BaIn2Te4 (P4/nbm)

The starting structure is a guess, made by putting other elements into another crystal's structure, and relaxing or resizing it with learned potentials.

Method
Our DFT code relaxed the cell in HSE06, with our DFT code's soft PAW datasets, plane waves to 420 eV, Gaussian smearing of 0.02 eV. A copy was also relaxed with r2SCAN (our DFT code) and the machine-learned potential PET-OMat-S.

Computing times, on virtual CPUs of a shared AMD EPYC server
Method | k-points | One run
HSE06 (our DFT code) | 3×3×4 | 97 s on 6 CPUs
r2SCAN (our DFT code) | 3×3×4 | 67 s on 2 CPUs
MS-PBEl (VASP) | 3×3×4 | not given
r2SCAN+D3(BJ)-ATM (our DFT code) | 3×3×4 | 63 s on 1 CPU
HSE12 (VASP) | 2×2×2 | not given
PET-OMat-S | n/a | under 1 s on 1 CPU
One run is the wall time to compute the 14-atom cell from scratch, at fixed geometry with those k-points, plus any analysis of its bands, orbitals and charges, which differs between methods.

Spin-orbit coupling is left out of the properties listed below, though the crystal holds Te.

Structure
The crystal is tetragonal (P4/nbm). Its primitive cell in POSCAR format:
BaIn2Te4
1.0
8.6631 0 0
0 8.6631 0
0 0 7.1741
In Te Ba
4 8 2
Direct
0.5 0 0
0 0.5 0
0.5 0 0.5
0 0.5 0.5
0.823 0.677 0.248
0.677 0.823 0.752
0.323 0.823 0.248
0.177 0.677 0.752
0.177 0.323 0.248
0.323 0.177 0.752
0.677 0.177 0.248
0.823 0.323 0.752
0 0 0
0.5 0.5 0

Ba has 8 Te at 3.65 Å; In has 4 Te at 2.80 to 2.82 Å.

Properties
Property | Method and value
Band gap (eV) | HSE06 gives 1.56, r2SCAN gives 1.26
Formation energy (eV/atom) | HSE06 gives −0.951, r2SCAN gives −0.982, PET-OMat-S gives −0.793
Volume per atom (Å³) | HSE06 gives 38.46, r2SCAN gives 38.71, PET-OMat-S gives 39.45
Bulk modulus (GPa) | PET-OMat-S gives 18
Harmonic-mean hole mass (m_e) | r2SCAN gives 0.71

In HSE06 the gap is indirect. PBEsol in our DFT code disagrees on the harmonic-mean hole mass, giving 0.27 m_e. MS-PBEl in the program VASP disagrees on the harmonic-mean hole mass, giving 0.32 m_e.

Stability
At 0 K, PBEsol in our DFT code finds no imaginary vibration at the zone centre.